Relaxed structures: Fm-3m NaBr(100) on Fdd2 Ba3P4(100)

3 cells of NaBr(100) on 1 of Ba3P4(100), with [001] along [001]; the film is strained by +5.0% and +3.1% in the plane and −1.4% along its normal. The learned potential PET-MAD placed the film on the substrate, for up to three pairs of terminations. DFT then relaxed up to 6 Å on each side of the interface, with the rest of the substrate held and the rest of the film rigid, and the same atoms of each slab alone.

The interface (18 Ba, 21 Br, 21 Na and 24 P atoms), relaxed in r2SCAN+rVV10:
84
Lattice="6.1838 0 0 3.0919 9.1085 0 0 0 56" pbc="T T F"
P 4.902 2.938 6.711
P 5.081 4.742 7.842
Ba 2.022 3.933 8.035
Ba 5.094 7.509 8.939
Ba 4.992 1.709 9.394
P 4.453 4.696 10.119
P 1.821 1.351 10.25
P 2.807 6.134 10.626
P 3.121 0.003 11.452
Ba 6.239 5.976 12.465
Ba 0.003 0 12.558
Ba 3.145 3.077 12.635
P 6.146 9.052 13.711
P 6.314 3.161 13.992
P 4.768 7.716 14.829
P 7.691 4.498 15.11
Ba 7.783 7.631 16.186
Ba 1.599 1.478 16.341
Ba 4.641 4.554 16.264
P 7.691 4.611 17.417
P 4.768 1.393 17.698
P 6.314 5.947 18.535
P 6.146 0.056 18.816
Ba 3.145 6.032 19.892
Ba 3.095 0 19.969
Ba 6.237 3.077 20.047
P 9.238 9.052 21.123
P 3.222 3.161 21.404
P 7.86 7.716 22.241
P 4.6 4.498 22.522
Ba 4.616 7.744 23.63
Ba 1.6 4.481 23.695
Ba 4.712 1.465 23.818
P 4.691 4.563 24.789
P 1.355 1.655 25.596
P 3.409 5.935 25.961
P 2.981 0.227 26.085
Ba 6.594 6.375 26.657
Ba 3.454 3.123 27.547
Ba 3.658 8.623 28.193
P 3.636 0.272 28.277
P 6.647 7.504 29.328
Br 3.172 3.06 31.12
Br 3.343 9.093 31.643
Na 3.014 6.018 31.738
Na 6.366 8.976 31.685
Na 6.318 2.885 31.834
Br 6.171 5.662 32.024
Na 3.233 2.919 34.648
Na 3.264 8.939 34.649
Br 6.353 9.021 34.611
Br 6.326 2.804 34.703
Br 3.183 5.918 34.675
Na 6.293 5.92 34.759
Br 3.226 2.881 37.587
Na 6.318 2.881 37.587
Na 3.226 5.917 37.587
Br 6.318 5.917 37.587
Br 3.226 8.953 37.587
Na 6.318 8.953 37.587
Na 3.226 2.881 40.49
Br 6.318 2.881 40.49
Br 3.226 5.917 40.49
Na 6.318 5.917 40.49
Na 3.226 8.953 40.49
Br 6.318 8.953 40.49
Br 3.226 2.881 43.393
Na 6.318 2.881 43.393
Na 3.226 5.917 43.393
Br 6.318 5.917 43.393
Br 3.226 8.953 43.393
Na 6.318 8.953 43.393
Na 3.241 2.887 46.322
Br 6.316 2.879 46.286
Br 3.225 5.915 46.286
Na 6.332 5.923 46.322
Na 3.241 8.96 46.322
Br 6.316 8.951 46.286
Na 6.324 2.881 49.145
Na 3.232 5.918 49.145
Na 6.324 8.954 49.145
Br 3.229 2.878 49.262
Br 6.321 5.914 49.262
Br 3.229 8.951 49.262

The strained slab of Fm-3m NaBr(100) alone (21 Br and 21 Na atoms), relaxed in r2SCAN+rVV10:
42
Lattice="6.1838 0 0 3.0919 9.1085 0 0 0 30.72" pbc="T T F"
Br 3.237 2.871 6.588
Br 6.329 5.907 6.588
Br 3.237 8.944 6.588
Na 6.33 2.872 6.704
Na 3.238 5.908 6.704
Na 6.33 8.944 6.704
Na 3.235 2.872 9.53
Na 6.327 5.908 9.53
Na 3.235 8.944 9.53
Br 6.326 2.872 9.566
Br 3.234 5.908 9.566
Br 6.326 8.944 9.566
Br 3.232 2.872 12.458
Na 6.324 2.872 12.458
Na 3.232 5.908 12.458
Br 6.324 5.908 12.458
Br 3.232 8.944 12.458
Na 6.324 8.944 12.458
Na 3.232 2.872 15.361
Br 6.324 2.872 15.361
Br 3.232 5.908 15.361
Na 6.324 5.908 15.361
Na 3.232 8.944 15.361
Br 6.324 8.944 15.361
Br 3.232 2.872 18.263
Na 6.324 2.872 18.263
Na 3.232 5.908 18.263
Br 6.324 5.908 18.263
Br 3.232 8.944 18.263
Na 6.324 8.944 18.263
Na 3.247 2.879 21.193
Br 6.322 2.871 21.156
Br 3.23 5.907 21.156
Na 6.338 5.915 21.193
Br 6.322 8.943 21.156
Na 3.247 8.951 21.193
Na 6.329 2.873 24.016
Na 3.237 5.909 24.016
Na 6.329 8.945 24.016
Br 3.235 2.87 24.132
Br 6.327 5.906 24.132
Br 3.235 8.942 24.132
